Relaxed structures: P42/mnm MgF2(101) on P63/m Ca5P3O12F(10-11)

4 cells of MgF2(101) on 1 of Ca5P3O12F(10-11), with [010] along [1-210]; the film is strained by +1.6% and −3.6% in the plane and +0.8% along its normal. The learned potential PET-MAD placed the film on the substrate, for up to three pairs of terminations. DFT then relaxed up to 6 Å on each side of the interface, with the rest of the substrate held and the rest of the film rigid, and the same atoms of each slab alone.

The interface (40 Ca, 136 F, 64 Mg, 96 O and 24 P atoms), relaxed in r2SCAN+rVV10:
360
Lattice="9.3198 0 0 4.6599 10.5923 0 0 0 56" pbc="T T F"
O 0.753 0.372 7.152
Ca 13.189 9.45 7.928
O 7.757 10.393 8.094
O 9.152 5.101 8.23
O 7.36 7.014 8.28
F 4.15 7.114 8.319
P 1.671 0.177 8.367
Ca 9.13 2.871 8.524
O 7.941 0.847 8.986
Ca 11.486 6.136 8.989
P 8.387 6.194 9.024
O 5.379 1.005 9.064
O 1.603 1.491 9.226
O 6.857 3.054 9.234
O 5.622 9.681 9.272
O 11.657 8.702 9.362
Ca 9.26 9.432 9.438
O 9.549 7.122 9.534
P 6.693 1.566 9.583
Ca 5.871 7.463 10.042
O 2.019 4.142 10.09
Ca 3.616 2.227 10.206
O 7.709 5.693 10.335
O 9.179 3.078 10.872
P 11.913 8.411 10.866
Ca 9.354 0.663 11.049
O 12.082 6.883 11.047
O 6.772 1.426 11.126
O 7.64 8.571 11.073
P 10.523 3.676 11.327
O 3.859 0.285 11.369
F 4.713 3.876 11.399
O 13.168 9.105 11.398
Ca 7.016 3.852 11.5
O 10.635 8.87 11.574
Ca 9.238 6.992 11.932
O 2.024 2.558 11.99
P 7.714 9.752 12.057
O 10.301 4.849 12.296
O 5.466 6.738 12.323
O 6.328 10.266 12.466
Ca 3.49 5.33 12.744
Ca 5.874 0.153 12.889
O 7.654 5.851 13.209
O 8.437 0.651 13.29
O 8.529 9.314 13.275
O 7.443 2.953 13.624
P 6.237 6.295 13.587
Ca 4.66 9.058 13.678
Ca 2.377 1.578 14.078
F 4.66 1.624 14.117
O 5.451 5.144 14.232
O 10.103 7.016 14.199
P 8.233 1.809 14.275
O 3.316 7.119 14.287
O 2.668 3.997 14.511
Ca 9.32 4.787 14.55
O 11.312 9.224 14.452
O 6.27 7.47 14.585
O 9.586 2.374 14.755
P 11.317 7.729 14.805
O 6.537 10.268 15.339
Ca 5.749 3.153 15.417
Ca 8.23 8.465 15.431
O 7.443 1.351 15.509
P 2.663 3.889 16.043
O 4.394 9.244 16.093
O 7.71 4.148 16.263
Ca 4.66 6.831 16.299
O 11.312 7.621 16.338
O 2.668 2.394 16.396
O 10.664 4.499 16.561
O 3.877 4.603 16.649
O 8.529 6.474 16.616
P 5.746 9.81 16.574
F 9.32 9.995 16.731
Ca 11.603 10.041 16.77
Ca 9.32 2.56 17.17
O 6.537 8.665 17.225
P 7.743 5.323 17.262
O 0.882 0.376 17.558
O 5.451 2.304 17.573
O 6.325 5.768 17.639
Ca 3.466 0.886 17.992
Ca 10.513 6.29 18.083
O 7.655 1.409 18.436
O 8.529 4.872 18.502
O 3.778 6.801 18.517
P 6.237 1.853 18.814
Ca 4.66 4.616 18.905
O 12.103 9.103 18.851
Ca 7.037 7.728 19.305
F 9.32 7.774 19.344
O 10.103 2.573 19.426
O 5.451 0.702 19.459
O 3.316 2.677 19.514
P 3.574 7.959 19.502
O 11.312 4.782 19.679
O 7.328 10.147 19.738
Ca 9.32 0.345 19.776
O 6.27 3.028 19.812
P 1.997 3.287 20.032
O 4.926 8.524 19.982
O 6.537 5.825 20.566
Ca 10.409 9.303 20.644
Ca 8.23 4.023 20.658
O 12.103 7.501 20.736
O 4.394 4.802 21.32
P 7.323 10.04 21.27
Ca 4.66 2.389 21.526
O 12.37 10.298 21.49
O 1.992 3.179 21.564
O 7.328 8.545 21.623
O 1.344 0.057 21.788
O 8.529 2.032 21.843
P 5.746 5.368 21.8
O 3.877 0.161 21.876
F 9.32 5.553 21.958
Ca 11.603 5.598 21.997
Ca 4.66 8.71 22.397
P 7.743 0.881 22.488
O 6.537 4.223 22.451
O 5.542 6.526 22.785
O 10.097 8.56 22.801
O 6.322 1.33 22.89
Ca 8.128 7.021 23.2
Ca 1.188 1.826 23.285
O 12.3 7.597 23.584
O 8.508 0.442 23.755
O 3.698 2.328 23.76
O 2.697 4.632 24.049
P 10.909 8.079 24.012
Ca 4.638 0.133 24.097
Ca 7.05 3.193 24.636
O 10.13 6.912 24.636
O 5.479 8.699 24.61
F 9.361 3.164 24.709
P 3.525 3.517 24.712
O 8.007 8.787 24.715
O 2.006 0.312 24.853
O 7.663 5.469 24.878
Ca 4.555 6.537 24.923
O 10.967 9.224 25.044
O 4.9 4.09 25.114
P 6.688 9.407 25.213
Ca 10.315 4.964 25.723
O 2.782 3.116 26.013
Ca 12.868 10.285 26.046
O 6.567 1.374 26.171
O 4.334 0.333 26.409
P 7.397 5.558 26.402
O 3.024 5.779 26.591
O 6.076 6.335 26.64
O 3.858 8.122 26.812
Ca 9.409 8.495 26.767
O 6.724 9.328 26.758
O 7.134 4.14 26.906
Ca 2.31 1.148 27.073
O 8.59 6.273 27.05
P 5.549 0.879 27.209
F 9.517 0.845 27.466
Ca 4.719 4.279 27.454
P 3.105 6.998 27.557
O 11.033 7.373 28.006
O 10.728 10.232 27.969
O 5.025 2.008 28.133
Ca 5.935 7.87 28.224
O 4.136 6.49 28.631
F 2.707 0.935 29.343
F 7.915 8.803 29.321
F 3.294 3.687 29.376
F 7.228 6.33 29.524
F 12.914 8.94 29.611
F 7.421 1.038 29.698
F 8.119 3.672 29.657
Mg 11.289 9.957 29.964
Mg 4.285 2.02 30.051
Mg 8.855 7.26 30.23
Mg 8.819 2.045 30.297
Mg 11.248 4.634 30.436
Mg 6.76 4.719 30.443
F 11.687 6.401 30.405
Mg 6.758 10.07 30.402
Mg 4.018 7.287 30.471
F 5.026 0.355 30.836
F 5.792 8.336 30.82
F 5.697 3.103 30.949
F 9.505 5.52 30.941
F 10.261 8.421 30.91
F 0.516 0.416 30.991
F 10.427 2.969 30.951
F 5.114 5.684 31.073
F 3.369 1.871 31.931
F 8.03 7.211 32.042
F 12.047 9.902 31.999
F 8.101 1.983 32.142
F 7.488 9.812 32.12
F 2.798 4.497 32.173
F 7.386 4.598 32.246
F 3.57 7.356 32.352
Mg 4.309 0.32 32.745
Mg 8.871 0.299 32.774
Mg 1.923 2.883 32.813
Mg 6.556 2.944 32.816
Mg 8.917 5.623 32.848
Mg 6.553 8.225 32.804
Mg 11.229 8.309 32.761
Mg 4.258 5.595 32.866
F 10.406 6.668 33.513
F 5.117 9.305 33.541
F 1.049 1.321 33.572
F 5.72 1.356 33.551
F 5.103 3.981 33.589
F 9.794 4.001 33.563
F 5.761 6.617 33.588
F 9.777 9.314 33.562
F 3.393 0.275 34.572
F 8.034 0.261 34.587
F 2.805 2.889 34.589
F 7.438 2.92 34.618
F 3.386 5.561 34.636
F 8.085 5.589 34.641
F 7.451 8.209 34.59
F 12.066 8.245 34.637
Mg 1.923 1.316 35.367
Mg 6.583 1.316 35.367
Mg 4.253 3.965 35.365
Mg 8.912 3.965 35.365
Mg 6.583 6.612 35.367
Mg 11.242 6.612 35.367
Mg 4.253 9.261 35.365
Mg 8.912 9.261 35.365
F 5.165 2.41 36.146
F 9.825 2.41 36.146
F 5.669 5.058 36.148
F 10.329 5.058 36.148
F 5.165 7.706 36.146
F 9.825 7.706 36.146
F 5.669 10.354 36.148
F 10.329 10.354 36.148
F 2.838 1.262 37.13
F 7.498 1.262 37.13
F 3.336 3.909 37.129
F 7.996 3.909 37.129
F 7.498 6.558 37.13
F 12.158 6.558 37.13
F 7.996 9.205 37.129
F 12.656 9.205 37.129
Mg 4.253 2.358 37.911
Mg 8.912 2.358 37.911
Mg 6.583 5.005 37.912
Mg 11.242 5.005 37.912
Mg 4.253 7.654 37.911
Mg 8.912 7.654 37.911
Mg 6.583 10.301 37.912
Mg 11.242 10.301 37.912
F 0.505 0.803 38.691
F 5.165 0.803 38.691
F 5.669 3.451 38.693
F 10.329 3.451 38.693
F 5.165 6.099 38.691
F 9.825 6.099 38.691
F 5.669 8.747 38.693
F 10.329 8.747 38.693
F 3.336 2.303 39.674
F 7.996 2.303 39.674
F 2.838 4.951 39.675
F 7.498 4.951 39.675
F 7.996 7.599 39.674
F 12.656 7.599 39.674
F 7.498 10.247 39.675
F 12.158 10.247 39.675
Mg 4.253 0.751 40.456
Mg 8.912 0.751 40.456
Mg 1.923 3.398 40.457
Mg 6.583 3.398 40.457
Mg 4.253 6.047 40.456
Mg 8.912 6.047 40.456
Mg 6.583 8.695 40.457
Mg 11.242 8.695 40.457
F 1.009 1.844 41.238
F 5.669 1.844 41.238
F 5.165 4.492 41.237
F 9.825 4.492 41.237
F 5.669 7.14 41.238
F 10.329 7.14 41.238
F 5.165 9.788 41.237
F 9.825 9.788 41.237
F 3.336 0.696 42.219
F 7.996 0.696 42.219
F 2.838 3.344 42.221
F 7.498 3.344 42.221
F 3.336 5.992 42.219
F 7.996 5.992 42.219
F 7.498 8.64 42.221
F 12.158 8.64 42.221
Mg 1.923 1.792 43.003
Mg 6.582 1.792 43.003
Mg 4.253 4.441 43.002
Mg 8.912 4.441 43.002
Mg 6.583 7.088 43.003
Mg 11.242 7.088 43.003
Mg 8.912 9.737 43.002
Mg 13.572 9.737 43.002
F 1.009 0.237 43.784
F 5.669 0.237 43.784
F 5.165 2.885 43.782
F 9.825 2.885 43.782
F 5.669 5.534 43.784
F 10.329 5.534 43.784
F 5.165 8.182 43.782
F 9.825 8.182 43.782
F 2.813 1.751 44.787
F 7.473 1.751 44.787
F 3.363 4.4 44.787
F 8.023 4.4 44.787
F 7.473 7.047 44.787
F 12.133 7.047 44.787
F 8.023 9.696 44.787
F 12.683 9.696 44.787
Mg 1.941 0.174 45.559
Mg 6.601 0.174 45.559
Mg 4.235 2.823 45.559
Mg 8.895 2.823 45.559
Mg 6.601 5.47 45.559
Mg 11.261 5.47 45.559
Mg 4.235 8.119 45.559
Mg 8.895 8.119 45.559
F 5.129 1.231 46.266
F 9.789 1.231 46.266
F 5.708 3.879 46.267
F 10.368 3.879 46.267
F 5.129 6.527 46.266
F 9.789 6.527 46.266
F 5.708 9.175 46.267
F 10.368 9.175 46.267
F 2.798 0.104 47.412
F 7.458 0.104 47.412
F 3.377 2.752 47.411
F 8.037 2.752 47.411
F 2.798 5.4 47.412
F 7.458 5.4 47.412
F 8.037 8.048 47.411
F 12.697 8.048 47.411
Mg 4.379 1.133 48.068
Mg 9.039 1.133 48.068
Mg 1.799 3.78 48.07
Mg 6.459 3.78 48.07
Mg 4.379 6.429 48.068
Mg 9.039 6.429 48.068
Mg 6.459 9.076 48.07
Mg 11.119 9.076 48.07
F 1.054 2.246 48.855
F 5.714 2.246 48.855
F 5.123 4.893 48.853
F 9.783 4.893 48.853
F 5.714 7.542 48.855
F 10.374 7.542 48.855
F 5.123 10.189 48.853
F 9.783 10.189 48.853

The strained slab of P42/mnm MgF2(101) alone (128 F and 64 Mg atoms), relaxed in r2SCAN+rVV10:
192
Lattice="9.3198 0 0 4.6599 10.5923 0 0 0 33.6" pbc="T T F"
F 2.78 0.901 7.14
F 7.44 0.901 7.139
F 3.39 3.549 7.139
F 8.05 3.55 7.139
F 2.78 6.197 7.14
F 7.44 6.197 7.139
F 8.05 8.845 7.139
F 12.709 8.845 7.139
Mg 4.128 2.003 7.908
Mg 8.788 2.003 7.907
Mg 6.702 4.651 7.908
Mg 11.361 4.651 7.908
Mg 4.129 7.299 7.907
Mg 8.788 7.299 7.907
Mg 6.702 9.947 7.908
Mg 11.362 9.947 7.908
F 0.459 0.376 8.566
F 5.118 0.375 8.566
F 5.712 3.023 8.566
F 10.372 3.022 8.566
F 5.117 5.67 8.566
F 9.777 5.67 8.566
F 5.713 8.318 8.566
F 10.373 8.318 8.566
F 3.387 1.908 9.716
F 8.047 1.908 9.716
F 2.784 4.556 9.716
F 7.444 4.556 9.716
F 3.386 7.203 9.716
F 8.046 7.204 9.716
F 7.444 9.852 9.717
F 12.103 9.852 9.717
Mg 4.27 0.303 10.415
Mg 8.93 0.303 10.415
Mg 1.901 2.951 10.415
Mg 6.561 2.951 10.415
Mg 4.27 5.599 10.415
Mg 8.93 5.599 10.415
Mg 6.561 8.247 10.415
Mg 11.22 8.247 10.415
F 1.053 1.357 11.18
F 5.713 1.357 11.18
F 5.118 4.005 11.18
F 9.778 4.005 11.18
F 5.712 6.653 11.181
F 10.372 6.653 11.18
F 5.119 9.302 11.18
F 9.779 9.302 11.18
F 3.383 0.268 12.21
F 8.042 0.268 12.21
F 2.788 2.916 12.21
F 7.448 2.916 12.21
F 3.383 5.564 12.21
F 8.043 5.565 12.21
F 7.447 8.213 12.211
F 12.107 8.213 12.211
Mg 1.921 1.322 12.977
Mg 6.58 1.322 12.977
Mg 4.25 3.971 12.976
Mg 8.91 3.971 12.976
Mg 6.58 6.618 12.977
Mg 11.24 6.618 12.977
Mg 4.25 9.267 12.976
Mg 8.91 9.267 12.976
F 5.163 2.416 13.756
F 9.823 2.416 13.756
F 5.667 5.064 13.758
F 10.327 5.064 13.758
F 5.163 7.712 13.756
F 9.823 7.712 13.756
F 5.667 10.36 13.758
F 10.327 10.36 13.758
F 2.836 1.268 14.741
F 7.496 1.268 14.741
F 3.334 3.916 14.739
F 7.994 3.916 14.739
F 7.496 6.564 14.741
F 12.156 6.564 14.741
F 7.994 9.212 14.739
F 12.654 9.212 14.739
Mg 4.25 2.364 15.521
Mg 8.91 2.364 15.521
Mg 6.58 5.012 15.523
Mg 11.24 5.012 15.523
Mg 4.25 7.66 15.521
Mg 8.91 7.66 15.521
Mg 6.58 10.308 15.523
Mg 11.24 10.308 15.523
F 0.503 0.809 16.302
F 5.163 0.809 16.302
F 5.667 3.457 16.304
F 10.327 3.457 16.304
F 5.163 6.105 16.302
F 9.823 6.105 16.302
F 5.667 8.754 16.304
F 10.327 8.754 16.304
F 3.334 2.309 17.285
F 7.994 2.309 17.285
F 2.836 4.957 17.286
F 7.496 4.957 17.286
F 7.994 7.605 17.285
F 12.654 7.605 17.285
F 7.496 10.253 17.286
F 12.156 10.253 17.286
Mg 4.25 0.758 18.067
Mg 8.91 0.758 18.067
Mg 1.921 3.405 18.068
Mg 6.58 3.405 18.068
Mg 4.25 6.054 18.067
Mg 8.91 6.054 18.067
Mg 6.58 8.701 18.068
Mg 11.24 8.701 18.068
F 1.007 1.851 18.849
F 5.667 1.851 18.849
F 5.163 4.499 18.847
F 9.823 4.499 18.847
F 5.667 7.147 18.849
F 10.327 7.147 18.849
F 5.163 9.795 18.847
F 9.823 9.795 18.847
F 3.334 0.702 19.83
F 7.994 0.702 19.83
F 2.836 3.35 19.831
F 7.496 3.35 19.831
F 3.334 5.998 19.83
F 7.994 5.998 19.83
F 7.496 8.647 19.831
F 12.156 8.647 19.831
Mg 1.921 1.798 20.613
Mg 6.58 1.798 20.613
Mg 4.25 4.447 20.612
Mg 8.91 4.447 20.612
Mg 6.58 7.094 20.613
Mg 11.24 7.094 20.613
Mg 8.91 9.743 20.612
Mg 13.57 9.743 20.612
F 1.007 0.244 21.395
F 5.667 0.244 21.395
F 5.163 2.892 21.393
F 9.823 2.892 21.393
F 5.667 5.54 21.395
F 10.327 5.54 21.395
F 5.163 8.188 21.393
F 9.823 8.188 21.393
F 2.811 1.758 22.398
F 7.471 1.758 22.398
F 3.361 4.406 22.398
F 8.021 4.406 22.398
F 7.471 7.054 22.398
F 12.131 7.054 22.398
F 8.021 9.702 22.398
F 12.681 9.702 22.398
Mg 1.939 0.181 23.17
Mg 6.598 0.181 23.17
Mg 4.233 2.83 23.17
Mg 8.893 2.83 23.17
Mg 6.598 5.477 23.17
Mg 11.258 5.477 23.17
Mg 4.233 8.126 23.17
Mg 8.893 8.126 23.17
F 5.127 1.237 23.877
F 9.787 1.237 23.877
F 5.706 3.885 23.878
F 10.366 3.885 23.878
F 5.127 6.534 23.877
F 9.787 6.534 23.877
F 5.706 9.181 23.878
F 10.366 9.181 23.878
F 2.796 0.111 25.023
F 7.456 0.111 25.023
F 3.375 2.758 25.022
F 8.035 2.758 25.022
F 2.796 5.407 25.023
F 7.456 5.407 25.023
F 8.035 8.054 25.022
F 12.695 8.054 25.022
Mg 4.377 1.139 25.678
Mg 9.037 1.139 25.678
Mg 1.797 3.787 25.68
Mg 6.457 3.787 25.68
Mg 4.377 6.435 25.678
Mg 9.037 6.435 25.678
Mg 6.457 9.083 25.68
Mg 11.117 9.083 25.68
F 1.052 2.252 26.466
F 5.712 2.252 26.466
F 5.121 4.9 26.464
F 9.781 4.9 26.464
F 5.712 7.548 26.466
F 10.372 7.548 26.466
F 5.121 10.196 26.464
F 9.781 10.196 26.464
